Relaxed structures: F-43m SiGe(110) on F-43m TiPtSn(110)

4 cells of SiGe(110) on 3 of TiPtSn(110), with [1-10] along [1-1-2]; the film is strained by −3.2% and −3.2% in the plane and +2.3% along its normal. The learned potential PET-MAD placed the film on the substrate, for up to three pairs of terminations. DFT then relaxed up to 6 Å on each side of the interface, with the rest of the substrate held and the rest of the film rigid, and the same atoms of each slab alone.

The interface (Ge48H8Pt33Si48Sn33Ti33), relaxed in r2SCAN+rVV10:
203
Lattice="4.3688 6.1785 0 -8.7377 6.1785 0 0 0 60.48" pbc="T T F"
Sn 0.004 2.91 6.533
Sn -4.365 9.088 6.533
Sn 0.004 9.088 6.533
Pt -2.181 4.555 6.892
Pt 2.187 4.555 6.892
Ti -4.365 6.031 6.889
Ti 0.003 6.031 6.889
Pt -2.181 10.733 6.892
Ti -4.365 12.209 6.889
Pt -0.001 1.533 8.93
Ti -2.183 3.078 8.887
Pt -4.37 7.712 8.93
Pt -0.001 7.712 8.93
Ti -6.552 9.257 8.887
Ti -2.183 9.257 8.887
Sn -6.553 6.202 8.964
Sn -2.184 6.202 8.964
Sn 2.184 6.202 8.964
Sn 0 3.086 11.1
Pt -2.186 4.632 11.107
Pt 2.183 4.632 11.107
Ti -4.368 6.177 11.122
Ti 0.001 6.177 11.122
Sn -4.369 9.265 11.1
Sn 0 9.265 11.1
Pt -2.186 10.81 11.107
Ti -4.368 12.355 11.122
Pt 0 1.545 13.281
Ti -2.184 3.089 13.281
Ti 2.184 3.089 13.281
Sn -6.553 6.178 13.281
Sn -2.184 6.178 13.281
Sn 2.184 6.179 13.281
Pt -4.369 7.723 13.281
Pt 0 7.723 13.281
Ti -2.184 9.268 13.281
Ti 0 0 15.466
Sn -4.369 3.089 15.466
Sn 0 3.089 15.466
Pt -6.553 4.634 15.466
Pt -2.184 4.634 15.466
Pt 2.184 4.634 15.466
Ti -4.369 6.178 15.466
Ti 0 6.178 15.466
Sn -4.369 9.268 15.466
Pt 0 1.545 17.65
Ti -2.184 3.089 17.65
Ti 2.184 3.089 17.65
Sn -6.553 6.178 17.65
Sn -2.184 6.178 17.65
Sn 2.184 6.179 17.65
Pt -4.369 7.723 17.65
Pt 0 7.723 17.65
Ti -2.184 9.268 17.65
Ti 0 0 19.835
Sn -4.369 3.089 19.835
Sn 0 3.089 19.835
Pt -6.553 4.634 19.835
Pt -2.184 4.634 19.835
Pt 2.184 4.634 19.835
Ti -4.369 6.178 19.835
Ti 0 6.178 19.835
Sn -4.369 9.268 19.835
Pt 0 1.545 22.019
Ti -2.184 3.089 22.019
Ti 2.184 3.089 22.019
Sn -6.553 6.178 22.019
Sn -2.184 6.178 22.019
Sn 2.184 6.179 22.019
Pt -4.369 7.723 22.019
Pt 0 7.723 22.019
Ti -2.184 9.268 22.019
Sn -4.374 3.113 24.18
Sn 0.012 3.079 24.189
Pt -2.176 4.63 24.174
Pt 2.191 4.616 24.169
Pt -6.553 4.656 24.25
Ti -8.717 6.165 24.207
Ti -4.392 6.192 24.224
Ti 0 6.178 24.174
Sn -4.361 9.269 24.208
Ti -2.119 3.08 26.321
Sn -2.212 6.218 26.312
Sn 2.169 6.216 26.285
Pt -0.025 7.722 26.329
Pt 0.034 1.498 26.366
Ti 2.155 3.074 26.367
Pt -4.371 7.75 26.408
Ti -2.2 9.27 26.413
Sn -6.496 6.132 26.564
Sn -4.28 3.244 28.306
Pt -2.062 4.704 28.4
Pt 2.058 4.719 28.418
Ti 4.247 6.096 28.539
Ti -0.003 6.206 28.534
Sn -0.039 3.04 28.558
Sn -4.337 9.281 28.568
Pt -6.496 4.735 28.919
Ti -4.149 6.347 28.874
Si 0.361 1.497 30.71
Si 2.564 4.427 30.704
Si -2.535 7.509 30.652
Ge -0.181 8.053 30.651
Ge -6.029 8.162 30.714
Si -4.892 4.342 30.81
Ge -2.552 5.1 30.789
Ge -3.835 11.42 30.87
Ge -1.01 2.092 32.615
Si -1.123 4.45 32.644
Ge 1.181 5.137 32.586
Si 1.116 7.483 32.616
Ge -3.207 8.261 32.82
Si -5.393 7.467 32.877
Ge -5.42 5.128 32.978
Si -3.246 10.605 32.995
Si -0.039 1.368 34.714
Si 2.095 4.428 34.709
Ge -2.061 5.17 34.73
Ge 0.136 8.21 34.706
Si -4.253 4.364 34.832
Si -2.103 7.517 34.766
Ge -6.544 8.265 34.775
Ge -4.442 11.388 34.833
Ge -1.037 2.077 36.751
Si -1.074 4.42 36.751
Ge -5.406 5.166 36.751
Ge 1.148 5.166 36.751
Si -5.442 7.51 36.751
Si 1.111 7.51 36.751
Ge -3.221 8.255 36.751
Si -3.258 10.599 36.751
Si 0.019 1.331 38.752
Si -4.35 4.42 38.752
Si 2.203 4.42 38.752
Ge -2.129 5.166 38.751
Si -2.166 7.51 38.752
Ge -6.498 8.255 38.751
Ge 0.055 8.255 38.751
Ge -4.313 11.344 38.751
Ge -1.037 2.077 40.752
Si -1.074 4.42 40.752
Ge -5.406 5.166 40.752
Ge 1.148 5.166 40.752
Si -5.442 7.51 40.752
Si 1.111 7.51 40.752
Ge -3.221 8.255 40.752
Si -3.258 10.599 40.752
Si 0.019 1.331 42.753
Si -4.35 4.42 42.753
Si 2.203 4.42 42.753
Ge -2.129 5.166 42.753
Si -2.166 7.51 42.753
Ge -6.498 8.255 42.753
Ge 0.055 8.255 42.753
Ge -4.313 11.344 42.753
Ge -1.037 2.077 44.753
Si -1.074 4.42 44.754
Ge -5.406 5.166 44.753
Ge 1.148 5.166 44.753
Si -5.442 7.51 44.754
Si 1.111 7.51 44.754
Ge -3.221 8.255 44.753
Si -3.258 10.599 44.754
Si 0.019 1.331 46.755
Si -4.35 4.42 46.755
Si 2.203 4.42 46.755
Ge -2.129 5.166 46.754
Si -2.166 7.51 46.755
Ge -6.498 8.255 46.754
Ge 0.055 8.255 46.754
Ge -4.313 11.344 46.754
Ge -1.035 2.076 48.748
Ge -5.404 5.166 48.748
Ge 1.149 5.166 48.748
Ge -3.22 8.255 48.748
Si -1.073 4.421 48.75
Si -5.442 7.51 48.75
Si 1.111 7.51 48.75
Si -3.258 10.599 48.75
Ge -2.125 5.165 50.746
Ge -6.494 8.254 50.746
Ge 0.059 8.254 50.746
Ge -4.31 11.343 50.746
Si 0.014 1.336 50.75
Si -4.355 4.425 50.75
Si 2.198 4.425 50.75
Si -2.171 7.514 50.75
Ge -1.049 2.085 52.732
Si -1.078 4.423 52.744
Ge -5.418 5.174 52.732
Ge 1.135 5.174 52.732
Si -5.447 7.512 52.744
Si 1.107 7.512 52.744
Ge -3.233 8.263 52.732
Si -3.262 10.601 52.744
H -0.275 1.538 53.941
H -4.643 4.627 53.941
H 1.91 4.627 53.941
H -1.843 4.966 53.903
H -2.459 7.717 53.941
H -6.212 8.056 53.903
H 0.341 8.056 53.903
H -4.027 11.145 53.903

The strained slab of F-43m SiGe(110) alone (Ge48H8Si48), relaxed in r2SCAN+rVV10:
104
Lattice="4.3688 6.1785 0 -8.7377 6.1785 0 0 0 38.4" pbc="T T F"
Ge -1.935 4.862 7.42
Ge 0.25 7.951 7.42
Ge -6.153 8.166 7.421
Ge -3.968 11.256 7.421
Si 0.526 1.148 8.241
Si -4.013 3.993 8.241
Si 2.711 4.238 8.241
Si -1.829 7.082 8.241
Si -1.036 4.48 9.701
Si -5.49 7.449 9.701
Si 1.148 7.569 9.701
Si -3.305 10.538 9.701
Ge -0.968 2.111 9.802
Ge -5.417 5.084 9.801
Ge 1.217 5.2 9.802
Ge -3.232 8.173 9.802
Si 0.044 1.306 11.815
Si -4.321 4.399 11.815
Si 2.229 4.396 11.815
Ge -2.084 5.143 11.763
Si -2.136 7.489 11.815
Ge -6.465 8.218 11.763
Ge 0.1 8.232 11.763
Ge -4.28 11.307 11.763
Ge -1.017 2.06 13.793
Si -1.054 4.404 13.793
Ge -5.386 5.149 13.793
Ge 1.167 5.149 13.793
Si -5.423 7.493 13.793
Si 1.131 7.493 13.793
Ge -3.201 8.238 13.793
Si -3.238 10.582 13.793
Si 0.038 1.315 15.794
Si -4.33 4.404 15.794
Si 2.223 4.404 15.794
Ge -2.109 5.149 15.794
Si -2.146 7.493 15.794
Ge -6.478 8.238 15.794
Ge 0.075 8.238 15.794
Ge -4.294 11.328 15.794
Ge -1.017 2.06 17.794
Si -1.054 4.404 17.795
Ge -5.386 5.149 17.794
Ge 1.167 5.149 17.794
Si -5.423 7.493 17.795
Si 1.131 7.493 17.795
Ge -3.201 8.238 17.794
Si -3.238 10.582 17.795
Si 0.038 1.315 19.796
Si -4.33 4.404 19.796
Si 2.223 4.404 19.796
Ge -2.109 5.149 19.795
Si -2.146 7.493 19.796
Ge -6.478 8.238 19.795
Ge 0.075 8.238 19.795
Ge -4.294 11.328 19.795
Ge -1.017 2.06 21.796
Si -1.054 4.404 21.796
Ge -5.386 5.149 21.796
Ge 1.167 5.149 21.796
Si -5.423 7.493 21.796
Si 1.131 7.493 21.796
Ge -3.201 8.238 21.796
Si -3.238 10.582 21.796
Si 0.038 1.315 23.797
Si -4.33 4.404 23.797
Si 2.223 4.404 23.797
Ge -2.109 5.149 23.796
Si -2.146 7.493 23.797
Ge -6.478 8.238 23.796
Ge 0.075 8.238 23.796
Ge -4.294 11.328 23.796
Ge -1.016 2.06 25.79
Si -1.054 4.404 25.793
Ge -5.384 5.149 25.79
Ge 1.169 5.149 25.79
Si -5.422 7.493 25.793
Si 1.131 7.493 25.793
Ge -3.2 8.238 25.79
Si -3.238 10.583 25.793
Si 0.034 1.319 27.793
Si -4.335 4.408 27.793
Si 2.218 4.408 27.793
Ge -2.106 5.148 27.788
Si -2.151 7.497 27.793
Ge -6.474 8.237 27.788
Ge 0.079 8.237 27.788
Ge -4.29 11.327 27.788
Ge -1.029 2.068 29.774
Si -1.058 4.406 29.786
Ge -5.398 5.157 29.774
Ge 1.155 5.157 29.774
Si -5.427 7.496 29.786
Si 1.126 7.496 29.786
Ge -3.213 8.246 29.774
Si -3.242 10.585 29.786
H -1.823 4.95 30.945
H -6.192 8.039 30.945
H 0.361 8.039 30.945
H -4.008 11.128 30.945
H -0.255 1.522 30.983
H -4.623 4.611 30.983
H 1.93 4.611 30.983
H -2.439 7.7 30.983
